Relaxed structures: I4/mmm KrF2(112) on F-43m TiPtGe(110)

1 cell of KrF2(112) on 1 of TiPtGe(110), with [11-1] along [1-10]; the film is strained by +4.6% and −2.5% in the plane and +0.9% along its normal. The learned potential PET-MAD placed the film on the substrate, for up to three pairs of terminations. DFT then relaxed up to 6 Å on each side of the interface, with the rest of the substrate held and the rest of the film rigid, and the same atoms of each slab alone.

The interface (18 F, 11 Ge, 9 Kr, 11 Pt and 11 Ti atoms), relaxed in r2SCAN+rVV10:
60
Lattice="4.1981 0 0 0 5.937 0 0 0 57.6" pbc="T T F"
Ge 0.001 2.986 7.233
Ti 0.003 5.911 7.326
Pt 2.1 4.435 7.399
Ge 2.1 0.022 9.393
Pt 4.197 1.472 9.39
Ti 2.1 2.956 9.354
Ti 0.001 0.004 11.474
Ge 0 2.973 11.474
Pt 2.098 4.459 11.459
Ge 2.099 0 13.558
Pt 0 1.484 13.558
Ti 2.099 2.969 13.558
Ti 0 0 15.657
Ge 0 2.969 15.657
Pt 2.099 4.453 15.657
Ge 2.099 0 17.756
Pt 0 1.484 17.756
Ti 2.099 2.969 17.756
Ti 0 0 19.855
Ge 0 2.969 19.855
Pt 2.099 4.453 19.855
Ge 2.099 0 21.954
Pt 0 1.484 21.954
Ti 2.099 2.969 21.954
Ge 4.197 2.968 24.034
Pt 2.098 4.456 24.061
Ti 4.197 5.916 24.056
Ge 2.097 0.078 26.142
Pt 4.196 1.482 26.125
Ti 2.097 2.953 26.155
Ge 4.195 3.116 28.01
Pt 2.096 4.501 28.116
Ti 4.195 0.029 28.52
F 0 1.816 29.407
F 4.171 5.41 30.218
Kr 2.092 3.244 31.376
F 1.968 0.288 31.992
Kr 3.381 0.253 33.25
F 0.077 3.197 34.163
F 0.588 0.221 34.541
Kr 1.481 3.198 35.454
F 2.43 0.227 36.31
F 2.894 3.197 36.728
Kr 3.85 0.23 37.596
F 0.608 3.196 38.464
F 1.071 0.228 38.883
Kr 2.027 3.199 39.75
F 2.983 0.227 40.619
F 3.447 3.197 41.037
Kr 0.205 0.23 41.905
F 1.161 3.196 42.774
F 1.624 0.228 43.192
Kr 2.456 3.236 44.167
F 3.541 0.295 45.104
F 3.764 3.274 45.558
Kr 0.655 0.343 46.473
F 1.48 3.35 47.502
F 1.974 0.39 47.865
Kr 2.843 3.334 48.838
F 0 3.314 50.159

The strained slab of I4/mmm KrF2(112) alone (18 F and 9 Kr atoms), relaxed in r2SCAN+rVV10:
27
Lattice="4.1981 0 0 0 5.937 0 0 0 34.56" pbc="T T F"
F 3.927 3.183 7.067
Kr 1.101 3.195 8.363
F 1.918 0.234 9.346
F 2.487 3.205 9.678
Kr 3.289 0.232 10.664
F 0.117 3.202 11.567
F 0.471 0.231 11.971
Kr 1.468 3.205 12.905
F 2.357 0.239 13.827
F 2.821 3.208 14.246
Kr 3.777 0.242 15.113
F 0.535 3.207 15.982
F 0.998 0.239 16.4
Kr 1.954 3.21 17.267
F 2.911 0.239 18.136
F 3.374 3.208 18.555
Kr 0.132 0.242 19.422
F 1.088 3.207 20.291
F 1.551 0.239 20.709
Kr 2.383 3.248 21.685
F 3.468 0.306 22.621
F 3.691 3.285 23.075
Kr 0.582 0.354 23.991
F 1.407 3.362 25.019
F 1.901 0.402 25.382
Kr 2.77 3.345 26.356
F 4.125 3.325 27.676
